Relaxed point defects in As2Al4O9 (Pbam)

Each is one defect in a periodic cell, named by the atoms that it adds and removes. Nearby atoms may have rearranged, and its site needn't be the most stable one. Unless it was free, the lattice is the bulk crystal's, which may come from another functional.

One Al vacancy (Al31As16O72, net moment 1 μB), relaxed in r2SCAN:
119
Lattice="0 0 11.1594 -7.6785 7.8841 5.5797 0 -15.7682 -11.1594" pbc="T T T"
Al -1.206 -14.515 -8.343
O -1.132 -13.403 -6.918
As -2.365 -13.322 -5.584
O -1.034 -11.133 -5.619
As -1.731 -9.472 -5.5
As -5.711 -9.418 -5.487
O -1.134 -13.412 -4.253
O -2.873 -9.762 -4.301
O -4.76 -6.102 -4.249
Al -1.18 -14.519 -2.816
O -0.989 -11.091 -2.805
Al -2.711 -10.618 -2.76
O -0.014 -7.952 -2.792
O -6.646 -4.728 -2.799
O -4.893 -8.748 -2.711
Al -1.157 -6.671 -2.749
Al -4.913 -5.199 -2.711
O -3.849 -3.873 -2.693
O -2.83 -6.909 -2.645
Al -3.832 -7.892 -1.622
Al -0.039 -11.869 -1.472
Al -7.638 -3.96 -1.452
O -2.693 -9.5 -1.351
O -1.115 -13.465 -1.345
O -4.979 -6.306 -1.307
O -0.934 -5.565 -1.312
O -6.552 -2.362 -1.339
As -2.27 -5.509 -0.081
As -2.343 -13.346 0.002
O -1.018 -11.196 -0.004
As -1.478 -9.39 -0.026
O -4.9 -8.569 0.011
O -2.716 -7.258 -0.017
As -6.196 -6.435 -0.004
O -6.626 -4.648 0.003
O -1.048 -3.262 -0.004
As -5.321 -2.474 -0.004
As -1.522 -1.502 0.021
O -4.906 -0.709 0.002
O -1.094 -13.465 1.342
O -2.724 -9.525 1.314
O -4.923 -6.299 1.319
O -1.037 -5.54 1.299
O -6.565 -2.373 1.332
O -2.762 -1.628 1.349
O -4.972 1.567 1.345
Al -3.805 -7.89 1.353
Al -7.676 -3.955 1.426
Al -3.863 -0.021 1.444
Al -2.639 -10.639 2.729
Al -6.493 -9.08 2.725
O -7.662 -7.847 2.656
O -2.749 -7.128 2.658
Al -1.063 -6.622 2.729
Al -4.995 -5.186 2.711
O -3.768 3.867 2.736
O -0.948 -11.083 2.779
O -4.787 -8.585 2.825
O -6.688 -4.739 2.786
O -3.844 -3.946 2.803
O -0.995 -3.22 2.796
Al -2.669 -2.702 2.801
Al -6.515 -1.301 2.794
O -4.838 -0.778 2.805
O -2.886 0.75 2.79
Al -4.975 2.666 2.787
O -6.617 3.267 2.813
O -0.083 -0.008 2.968
Al -3.592 -7.881 3.986
Al -3.85 -0.012 4.147
O -2.781 -9.558 4.201
O -4.803 -6.307 4.216
O -1.027 -5.579 4.221
O -6.554 -2.408 4.241
Al -7.619 3.97 4.168
O -2.742 -1.623 4.256
O -4.935 1.601 4.251
O -6.631 5.719 4.274
O -2.569 -7.385 5.412
O -6.658 -4.782 5.534
O -6.629 -7.696 5.636
As -5.78 -6.233 5.634
As -2.216 -5.63 5.61
O -1.088 -3.316 5.607
As -5.305 -2.456 5.569
As -1.495 -1.536 5.587
O -4.905 -0.705 5.583
O -2.78 0.677 5.578
As -6.173 1.573 5.591
O -6.515 3.354 5.6
O -0.984 -5.631 6.914
O -6.538 -2.408 6.902
O -2.732 -1.618 6.921
O -4.924 1.603 6.925
O -6.704 5.693 6.949
Al -7.673 -3.992 7.031
Al -3.838 -0.01 7.021
Al -7.666 3.955 7.004
O -7.64 -0.039 8.343
O -0.964 -3.211 8.379
Al -2.641 -2.683 8.388
Al -6.488 -1.302 8.354
O -4.818 -0.773 8.363
O -2.854 0.731 8.373
Al -5.002 2.661 8.393
O -6.665 3.227 8.358
O -3.789 3.84 8.507
Al -6.552 6.68 8.515
Al -3.849 -0.016 9.723
Al -7.675 3.928 9.731
O -2.728 -1.6 9.832
O -4.974 1.558 9.828
O -6.646 5.524 9.892
As -5.318 5.444 11.132
O -2.796 0.663 11.169
As -6.203 1.472 11.168
O -6.596 3.247 11.165
O -6.532 5.539 12.507
Al -7.637 3.94 12.61
